Relaxed surfaces of Sc8VN6 (R-3)

Miller indices refer to the conventional cell with roughly a = 5.5 Å, c = 23.4 Å. A slab's termination, or an adsorbate's site, needn't be the most stable one. Unless it was free, the lattice is the bulk crystal's, which may come from another functional.

A (10-14) slab (36 N, 48 Sc and 6 V atoms), relaxed in r2SCAN+rVV10 with the first 30 atoms held:
90
Lattice="5.5107 0 0 0 20.1252 0 0 0 25.5789" pbc="T T F"
N 0.917 8.052 11.147
N 0.917 18.115 11.147
Sc 0.914 2.881 11.247
Sc 0.914 12.944 11.247
V 0 0 11.556
V 0 10.063 11.556
Sc 4.597 7.181 11.865
Sc 4.597 17.244 11.865
N 4.594 2.01 11.965
N 4.594 12.073 11.965
N 3.677 9.056 12.377
N 3.677 19.119 12.377
Sc 3.669 3.898 12.492
Sc 3.669 13.96 12.492
Sc 2.755 1.006 12.788
Sc 2.755 11.069 12.788
Sc 1.828 8.182 13.091
Sc 1.828 18.245 13.091
N 1.839 3.02 13.202
N 1.839 13.082 13.202
N 0.917 -0.002 13.607
N 0.917 10.061 13.607
Sc 0.928 4.898 13.718
Sc 0.928 14.961 13.718
Sc 0 2.012 14.021
Sc 0 12.074 14.021
Sc 4.597 9.183 14.317
Sc 4.597 19.245 14.317
N 4.589 4.024 14.432
N 4.589 14.087 14.432
N 3.403 5.418 7.59
Sc 3.504 9.837 7.565
N 3.403 15.481 7.589
Sc 3.504 19.9 7.565
Sc 1.881 4.25 8.004
Sc 1.881 14.312 8.004
V 2.706 6.993 8.207
V 2.706 17.056 8.207
N 1.826 9.049 8.332
N 1.826 19.111 8.332
Sc 0.923 0.875 8.808
N 0.991 6.067 8.755
Sc 0.923 10.937 8.808
N 0.991 16.13 8.755
Sc 0.07 8.048 9.091
Sc 0.07 18.111 9.091
Sc 4.641 5.162 9.222
Sc 4.641 15.224 9.222
N 4.578 0.021 9.42
N 4.578 10.083 9.42
N 3.681 7.029 9.946
N 3.681 17.091 9.946
Sc 3.669 1.894 9.996
Sc 3.669 11.957 9.996
Sc 2.768 9.056 10.355
Sc 2.768 19.118 10.355
N 1.825 1.004 10.738
Sc 1.833 6.117 10.72
N 1.825 11.067 10.738
Sc 1.833 16.18 10.72
N 3.68 1.01 14.821
N 3.68 11.073 14.821
Sc 3.644 5.933 14.903
Sc 3.644 15.996 14.903
V 2.744 3.008 15.229
V 2.744 13.071 15.229
Sc 1.862 0.106 15.568
Sc 1.862 10.169 15.568
N 1.831 5.015 15.692
N 1.831 15.078 15.692
N 0.92 1.993 16.122
N 0.92 12.056 16.122
Sc 0.896 6.933 16.347
Sc 0.896 16.996 16.347
Sc 5.451 3.988 16.445
Sc 5.451 14.05 16.445
Sc 4.57 1.122 16.747
Sc 4.57 11.184 16.747
N 4.54 6.021 16.825
N 4.54 16.084 16.825
N 3.65 2.98 17.254
N 3.65 13.042 17.254
Sc 2.818 5.035 17.623
Sc 3.669 7.918 17.562
Sc 2.818 15.098 17.623
Sc 3.669 17.98 17.562
Sc 2.016 2.019 17.944
Sc 2.016 12.081 17.944
N 2.087 6.914 17.957
N 2.087 16.977 17.957
